Relaxed structures from a DFT study of atomic Br adsorbed on bare α-Al2O3(0001)

They can include metastable forms and reference structures, such as a clean host or a free molecule. Learned potentials proposed many of the starting structures, and made any amorphous part.

A slab (Al56BrO84, net moment 1 μB), relaxed in r2SCAN+rVV10 with the first 35 atoms held:
141
Lattice="12.5758 0 0 -6.2879 10.891 0 0 0 24" pbc="T T F"
Al 0.001 0 5
Al 8.085 1.556 5
Al 3.594 3.112 5
Al -0.897 4.668 5
Al 7.187 6.224 5
Al 2.696 7.78 5
Al -1.796 9.335 5
O 11.002 0.59 5.137
O 1.299 1.069 5.137
O 3.871 1.453 5.137
O 6.511 2.146 5.137
O 9.383 2.625 5.137
O -0.621 3.009 5.137
O 2.019 3.702 5.137
O 4.892 4.181 5.137
O 7.464 4.565 5.137
O -2.472 5.258 5.137
O 0.401 5.737 5.137
O 2.972 6.121 5.137
O 5.612 6.814 5.137
O -4.091 7.293 5.137
O -1.519 7.677 5.137
O 1.121 8.369 5.137
O 3.994 8.848 5.137
O 6.565 9.233 5.137
O -3.37 9.925 5.137
O -0.498 10.404 5.137
O 2.074 10.789 5.137
Al 5.391 1.038 6.002
Al 0.899 2.594 6.002
Al 8.984 4.149 6.002
Al 4.492 5.705 6.002
Al 0.001 7.261 6.002
Al -4.49 8.817 6.002
Al 3.594 10.373 6.002
Al 2.698 0.521 6.285
Al 10.78 2.077 6.281
Al 6.289 3.632 6.284
Al 1.799 5.187 6.285
Al -2.693 6.743 6.284
Al 5.39 8.294 6.283
Al 0.899 9.853 6.285
O 4.278 0.062 7.284
O 6.793 0.559 7.283
O 9.594 0.931 7.28
O -0.215 1.619 7.276
O 2.3 2.113 7.288
O 5.103 2.488 7.283
O 7.868 3.175 7.279
O 10.381 3.676 7.272
O 0.613 4.049 7.275
O 3.385 4.731 7.276
O 5.897 5.231 7.28
O 8.695 5.605 7.28
O -1.113 6.289 7.28
O 1.404 6.784 7.281
O 4.207 7.158 7.283
O 6.974 7.846 7.282
O -3.089 8.345 7.284
O -0.285 8.714 7.283
O 2.482 9.395 7.284
O 4.993 9.891 7.275
O -4.78 10.277 7.288
Al 12.561 0.001 8.151
Al 8.082 1.558 8.172
Al 3.598 3.116 8.182
Al -0.902 4.672 8.171
Al 7.188 6.226 8.177
Al 2.697 7.772 8.179
Al -1.792 9.337 8.181
Al 5.389 1.038 8.591
Al 0.908 2.621 8.601
Al 8.983 4.157 8.58
Al 4.496 5.701 8.587
Al 0.005 7.258 8.588
Al -4.481 8.816 8.591
Al 3.588 10.364 8.58
O -0.626 3.226 9.431
O 8.381 0.101 9.485
O 11.184 0.469 9.458
O 1.108 0.979 9.48
O 3.882 1.656 9.486
O 6.693 2.029 9.48
O 9.201 2.528 9.46
O 2.22 3.6 9.453
O 4.719 4.086 9.48
O 7.478 4.772 9.477
O -2.298 5.143 9.476
O 0.222 5.639 9.473
O 2.989 6.326 9.48
O 5.792 6.7 9.479
O 8.307 7.197 9.481
O -1.506 7.884 9.479
O 1.301 8.255 9.479
O 3.816 8.755 9.485
O 6.576 9.435 9.47
O -3.197 9.82 9.491
O -0.677 10.31 9.485
Al 10.787 2.091 10.397
Al 2.706 0.539 10.525
Al 6.295 3.628 10.477
Al 1.801 5.161 10.482
Al -2.68 6.731 10.476
Al 5.395 8.284 10.475
Al 0.904 9.848 10.48
Al 6.311 10.841 10.726
Al 8.106 1.553 10.756
Al 3.584 3.107 10.763
Al -0.861 4.643 10.758
Al 7.201 6.218 10.76
Al 2.698 7.766 10.76
Al -1.791 9.335 10.763
O -0.28 1.579 11.464
O 6.987 0.449 11.631
O 9.663 1.139 11.598
O 2.458 2.018 11.621
O 5.122 2.693 11.62
O 7.71 3.077 11.619
O -1.995 3.533 11.601
O 0.651 4.207 11.591
O 3.206 4.635 11.63
O 6.079 5.113 11.626
O 8.72 5.798 11.626
O -1.284 6.172 11.62
O 1.58 6.66 11.625
O 4.224 7.361 11.625
O 6.798 7.747 11.622
O -2.902 8.219 11.631
O -0.268 8.909 11.624
O 2.303 9.296 11.627
O 5.183 9.793 11.628
O -4.762 10.464 11.625
O -2.179 10.859 11.641
Al 5.408 1.038 11.783
Al 9.013 4.142 11.775
Al 4.504 5.701 11.777
Al 0.006 7.249 11.782
Al -4.475 8.807 11.794
Al 3.6 10.363 11.759
Al 0.956 2.629 12.207
Br 0.381 2.218 14.412
